Relaxed structures: Fm-3m Al(100) on Pa-3 PdAs2(100)

9 cells of Al(100) on 2 of PdAs2(100), with [01-1] along [011]; the film is strained by +0.7% and +0.7% in the plane and −0.7% along its normal. The learned potential PET-MAD placed the film on the substrate, for up to three pairs of terminations. DFT then relaxed up to 6 Å on each side of the interface, with the rest of the substrate held and the rest of the film rigid, and the same atoms of each slab alone.

The interface (Al54As32Pd16), relaxed in r2SCAN+rVV10:
102
Lattice="6.01 6.01 0 -6.01 6.01 0 0 0 35.84" pbc="T T F"
As -0.776 0.868 6.824
As -2.233 3.872 6.822
As 3.777 3.872 6.822
As -0.776 6.878 6.824
Pd -0.045 3.07 7.575
Pd -2.961 6.071 7.577
Pd 3.049 6.071 7.577
Pd -0.045 9.08 7.575
As 2.318 2.389 8.05
As -5.325 5.396 8.05
As 0.685 5.396 8.05
As 2.318 8.399 8.05
As -0.708 2.295 9.806
As -2.297 5.301 9.81
As 3.713 5.301 9.81
As -0.708 8.305 9.806
Pd 2.995 2.997 10.478
Pd -6 6.003 10.48
Pd 0.01 6.003 10.48
Pd 2.995 9.007 10.478
As 0.71 3.709 11.16
As -3.713 6.715 11.162
As 2.297 6.715 11.162
As 0.71 9.719 11.16
As -2.331 3.679 12.791
As -0.679 6.679 12.796
As 5.319 6.691 12.775
As -2.316 9.692 12.782
Pd -0.011 2.985 13.462
Pd -3.001 5.991 13.468
Pd 3.008 5.986 13.46
Pd -0.008 8.982 13.472
As -3.708 8.287 14.147
As 0.693 11.281 14.143
As 0.698 5.27 14.177
As 2.3 8.268 14.171
As -0.735 2.283 15.772
As -2.3 5.311 15.828
As 3.708 5.291 15.765
As -0.72 8.267 15.835
Pd -2.968 3.03 16.528
Pd 5.938 6.025 16.478
Pd -2.966 9.044 16.524
Pd -0.04 5.997 16.591
As -3.805 6.797 17.018
As 0.72 3.714 17.133
As 0.741 9.757 17.054
As 2.327 6.694 17.253
Al -1.674 4.673 18.743
Al -1.73 8.73 18.919
Al 2.383 4.67 19.03
Al 0.227 6.732 19.037
Al 4.396 6.675 18.961
Al 2.324 8.765 19.036
Al 0.239 10.763 19.208
Al 0.282 2.644 19.288
Al -3.684 6.65 19.39
Al 0.288 4.743 20.936
Al 2.32 6.703 20.943
Al -1.742 2.686 20.966
Al 2.345 2.744 21.016
Al -3.677 4.618 21.011
Al 4.28 4.711 20.976
Al -1.666 6.687 20.992
Al 0.274 8.701 20.963
Al 0.251 0.67 21.089
Al 0.283 2.709 22.904
Al -1.695 4.691 22.903
Al 2.3 4.713 22.898
Al -3.693 6.696 22.891
Al 0.304 6.704 22.907
Al 4.283 6.7 22.932
Al -1.696 8.705 22.917
Al 2.295 8.681 22.917
Al 0.29 10.684 22.915
Al 0.297 0.687 24.917
Al -1.706 2.69 24.917
Al 2.3 2.69 24.917
Al -3.71 4.694 24.917
Al 0.297 4.694 24.917
Al 4.304 4.694 24.917
Al -1.706 6.697 24.917
Al 2.3 6.697 24.917
Al 0.297 8.7 24.917
Al 0.297 2.689 26.919
Al -1.706 4.692 26.919
Al 2.301 4.692 26.919
Al -3.709 6.696 26.919
Al 0.297 6.696 26.919
Al 4.304 6.696 26.919
Al -1.706 8.699 26.919
Al 2.301 8.699 26.919
Al 0.297 10.703 26.919
Al 0.298 0.685 28.936
Al -1.705 2.688 28.936
Al 2.302 2.688 28.936
Al -3.708 4.691 28.936
Al 0.298 4.691 28.936
Al 4.305 4.691 28.936
Al -1.705 6.695 28.936
Al 2.302 6.695 28.936
Al 0.298 8.698 28.936

The strained slab of Fm-3m Al(100) alone (Al54), relaxed in r2SCAN+rVV10:
54
Lattice="6.01 6.01 0 -6.01 6.01 0 0 0 24" pbc="T T F"
Al 0.28 2.713 7.115
Al -1.723 4.716 7.115
Al 2.284 4.716 7.115
Al -3.726 6.719 7.115
Al 0.28 6.719 7.115
Al 4.287 6.719 7.115
Al -1.723 8.723 7.115
Al 2.284 8.723 7.115
Al 0.28 10.726 7.115
Al 0.28 0.709 9.056
Al -1.723 2.713 9.056
Al 2.284 2.713 9.056
Al -3.726 4.716 9.056
Al 0.28 4.716 9.056
Al 4.287 4.716 9.056
Al -1.723 6.719 9.056
Al 2.284 6.719 9.056
Al 0.28 8.723 9.056
Al 0.28 2.713 10.965
Al -1.723 4.716 10.965
Al 2.284 4.716 10.965
Al -3.726 6.719 10.965
Al 0.28 6.719 10.965
Al 4.287 6.719 10.965
Al -1.723 8.723 10.965
Al 2.284 8.723 10.965
Al 0.28 10.726 10.965
Al 0.28 0.71 13.004
Al -1.724 2.713 13.004
Al 2.283 2.713 13.004
Al -3.727 4.716 13.004
Al 0.28 4.716 13.004
Al 4.286 4.716 13.004
Al -1.723 6.72 13.004
Al 2.283 6.72 13.004
Al 0.28 8.723 13.004
Al 0.28 2.712 15.006
Al -1.723 4.715 15.006
Al 2.283 4.715 15.006
Al -3.727 6.718 15.006
Al 0.28 6.718 15.006
Al 4.287 6.718 15.006
Al -1.723 8.722 15.006
Al 2.283 8.722 15.006
Al 0.28 10.725 15.006
Al 0.281 0.707 17.024
Al -1.722 2.711 17.024
Al 2.284 2.711 17.024
Al -3.726 4.714 17.024
Al 0.281 4.714 17.024
Al 4.288 4.714 17.024
Al -1.722 6.717 17.024
Al 2.284 6.717 17.024
Al 0.281 8.721 17.024
